Relaxed structures: P2/c GdTaO4(010) on P-3m1 La2O3(0001)

2 cells of GdTaO4(010) on 4 of La2O3(0001), with [101] along [1-100]; the film is strained by +1.3% and −3.2% in the plane and +1.1% along its normal. The learned potential PET-MAD placed the film on the substrate, for up to three pairs of terminations. DFT then relaxed up to 6 Å on each side of the interface, with the rest of the substrate held and the rest of the film rigid, and the same atoms of each slab alone.

The interface (16 Gd, 24 La, 100 O and 16 Ta atoms), relaxed in r2SCAN+rVV10:
156
Lattice="0 6.7967 0 -7.8482 0 0 0 0 53.76" pbc="T T F"
O -3.925 2.262 7.269
O -0.001 2.262 7.269
O -5.888 5.66 7.269
O -1.963 5.66 7.269
La -5.889 1.127 7.897
La -1.965 1.127 7.897
La -3.927 4.525 7.897
La -0.003 4.525 7.897
O -7.846 0.007 9.432
O -3.921 0.007 9.432
O -5.883 3.405 9.432
O -1.959 3.405 9.432
La -3.927 2.263 10.926
La -0.003 2.263 10.926
La -5.889 5.662 10.926
La -1.965 5.662 10.926
O -5.884 1.134 11.599
O -1.96 1.134 11.599
O -7.846 4.532 11.599
O -3.922 4.532 11.599
O -3.924 2.266 13.365
O 0 2.266 13.365
O -5.886 5.664 13.365
O -1.962 5.664 13.365
La -5.886 1.133 14.024
La -1.962 1.133 14.024
La -3.924 4.531 14.024
La 0 4.531 14.024
O -3.924 0 15.514
O 0 0 15.514
O -5.886 3.398 15.514
O -1.962 3.398 15.514
La -3.924 2.266 17.005
La 0 2.266 17.005
La -5.886 5.664 17.005
La -1.962 5.664 17.005
O -5.886 1.133 17.663
O -1.962 1.133 17.663
O -3.924 4.531 17.663
O 0 4.531 17.663
O -7.8 2.207 19.403
O -2.01 5.605 19.403
O -3.95 2.33 19.578
O -5.862 5.726 19.58
La -1.925 1.086 20.093
La -0.04 4.481 20.091
La -5.887 1.198 20.182
La -3.923 4.597 20.182
O -3.426 0.132 21.645
O -1.745 3.143 21.745
O -6.39 3.527 21.65
O -0.219 6.541 21.742
O -5.777 1.06 22.846
O -4.039 4.464 22.855
La -3.759 2.184 23.031
La -6.064 5.579 23.023
La -7.811 2.201 23.159
La -2.001 5.6 23.154
O -1.932 0.981 24.232
O -0.046 4.369 24.226
O -6.67 2.215 25.462
O -3.432 2.85 25.489
O -3.059 5.562 25.465
O -6.464 6.291 25.462
Gd -2.807 0.828 26.291
Gd -7.023 4.261 26.287
Ta -6.745 0.844 26.703
Ta -3.083 4.197 26.714
O -0.821 0.818 27.321
O -1.15 4.192 27.331
O -4.941 0.848 27.433
O -4.896 4.25 27.425
O -6.979 2.47 28.141
O -2.834 2.567 28.125
O -3.074 5.821 28.16
O -6.771 6.018 28.153
Ta -0.977 2.527 28.803
Ta -4.922 5.929 28.842
Gd -4.91 2.529 29.229
Gd -0.996 5.925 29.206
O -1.381 1.19 30.026
O -0.6 3.862 30.03
O -4.518 0.464 30.078
O -5.309 4.597 30.078
O -6.447 2.167 30.997
O -3.379 2.89 30.999
O -2.523 5.565 30.997
O -7.303 6.289 30.999
Gd -2.952 0.829 31.819
Gd -6.877 4.228 31.819
Ta -6.875 0.83 32.234
Ta -2.951 4.228 32.234
O -5.004 0.762 32.928
O -0.9 0.898 32.931
O -1.08 4.161 32.928
O -4.824 4.297 32.931
O -6.964 2.463 33.633
O -2.861 2.598 33.636
O -3.04 5.861 33.633
O -6.785 5.996 33.636
Ta -0.988 2.528 34.33
Ta -4.912 5.926 34.33
Gd -4.915 2.528 34.745
Gd -0.991 5.927 34.745
O -4.482 0.469 35.564
O -1.415 1.193 35.568
O -0.558 3.867 35.564
O -5.339 4.591 35.568
O -6.447 2.167 36.518
O -3.379 2.89 36.52
O -2.523 5.565 36.518
O -7.303 6.289 36.52
Gd -2.952 0.829 37.34
Gd -6.877 4.228 37.34
Ta -6.875 0.83 37.756
Ta -2.951 4.228 37.756
O -5.004 0.762 38.449
O -1.08 4.161 38.449
O -0.9 0.898 38.453
O -4.824 4.297 38.453
O -6.964 2.463 39.154
O -2.861 2.598 39.158
O -3.04 5.861 39.154
O -6.785 5.996 39.158
Ta -0.988 2.528 39.851
Ta -4.912 5.926 39.851
Gd -4.915 2.528 40.266
Gd -0.991 5.927 40.266
O -4.482 0.469 41.085
O -1.415 1.193 41.09
O -0.558 3.867 41.085
O -5.339 4.591 41.09
O -6.484 2.184 42.006
O -3.344 2.873 42.006
O -2.56 5.582 42.006
O -7.268 6.272 42.006
Gd -2.953 0.83 42.834
Gd -6.877 4.229 42.834
Ta -6.878 0.83 43.216
Ta -2.954 4.229 43.216
O -5.026 0.772 43.878
O -0.882 0.889 43.881
O -1.102 4.17 43.878
O -4.807 4.287 43.881
O -6.976 2.514 44.7
O -2.854 2.545 44.699
O -6.778 5.943 44.699
O -3.052 5.912 44.7
Ta -0.99 2.529 45.424
Ta -4.914 5.928 45.424
Gd -4.915 2.53 45.583
Gd -0.991 5.929 45.583
O -4.865 0.573 46.561
O -1.036 1.089 46.564
O -0.941 3.971 46.561
O -4.96 4.487 46.564

The strained slab of P2/c GdTaO4(010) alone (16 Gd, 64 O and 16 Ta atoms), relaxed in r2SCAN+rVV10:
96
Lattice="0 6.7967 0 -7.8482 0 0 0 0 34.56" pbc="T T F"
O -6.826 2.244 6.696
O -3.001 2.806 6.696
O -2.902 5.642 6.696
O -6.925 6.204 6.696
Gd -2.952 0.826 7.653
Gd -6.876 4.224 7.653
Ta -6.876 0.826 7.855
Ta -2.952 4.224 7.855
O -5.011 0.806 8.579
O -0.893 0.845 8.579
O -4.817 4.244 8.579
O -1.087 4.204 8.579
O -6.987 2.463 9.393
O -2.841 2.587 9.393
O -3.062 5.861 9.393
O -6.765 5.985 9.393
Ta -0.99 2.525 10.057
Ta -4.914 5.923 10.057
Gd -4.914 2.525 10.449
Gd -0.99 5.923 10.449
O -4.528 0.466 11.283
O -1.375 1.185 11.283
O -0.604 3.865 11.283
O -5.299 4.583 11.283
O -6.448 2.163 12.234
O -3.38 2.886 12.236
O -2.524 5.561 12.234
O -7.304 6.284 12.236
Gd -2.953 0.825 13.056
Gd -6.877 4.223 13.056
Ta -6.876 0.826 13.471
Ta -2.952 4.224 13.471
O -5.005 0.758 14.165
O -0.901 0.894 14.168
O -1.081 4.157 14.165
O -4.825 4.292 14.168
O -6.965 2.459 14.87
O -2.862 2.593 14.873
O -3.041 5.857 14.87
O -6.786 5.992 14.873
Ta -0.989 2.524 15.567
Ta -4.913 5.922 15.567
Gd -4.916 2.524 15.982
Gd -0.991 5.923 15.982
O -4.483 0.465 16.801
O -1.416 1.189 16.805
O -0.559 3.863 16.801
O -5.34 4.587 16.805
O -6.448 2.163 17.755
O -3.38 2.886 17.757
O -2.524 5.561 17.755
O -7.304 6.284 17.757
Gd -2.953 0.825 18.577
Gd -6.877 4.223 18.577
Ta -6.876 0.826 18.993
Ta -2.952 4.224 18.993
O -5.005 0.758 19.686
O -0.901 0.894 19.689
O -1.081 4.157 19.686
O -4.825 4.292 19.689
O -6.965 2.459 20.391
O -2.862 2.593 20.395
O -3.041 5.857 20.391
O -6.786 5.992 20.395
Ta -0.989 2.524 21.088
Ta -4.913 5.922 21.088
Gd -4.916 2.524 21.503
Gd -0.991 5.923 21.503
O -4.483 0.465 22.322
O -1.416 1.189 22.327
O -0.559 3.863 22.322
O -5.34 4.587 22.327
O -6.485 2.18 23.243
O -3.344 2.869 23.243
O -2.561 5.578 23.243
O -7.268 6.268 23.243
Gd -2.954 0.826 24.072
Gd -6.878 4.224 24.072
Ta -6.879 0.826 24.453
Ta -2.955 4.225 24.453
O -5.027 0.768 25.115
O -0.883 0.885 25.118
O -1.102 4.166 25.115
O -4.807 4.283 25.118
O -6.977 2.51 25.937
O -2.854 2.541 25.936
O -6.779 5.939 25.936
O -3.053 5.908 25.937
Ta -0.991 2.525 26.661
Ta -4.915 5.923 26.661
Gd -4.916 2.526 26.82
Gd -0.992 5.924 26.82
O -4.866 0.569 27.798
O -1.037 1.085 27.801
O -0.942 3.967 27.798
O -4.961 4.483 27.801
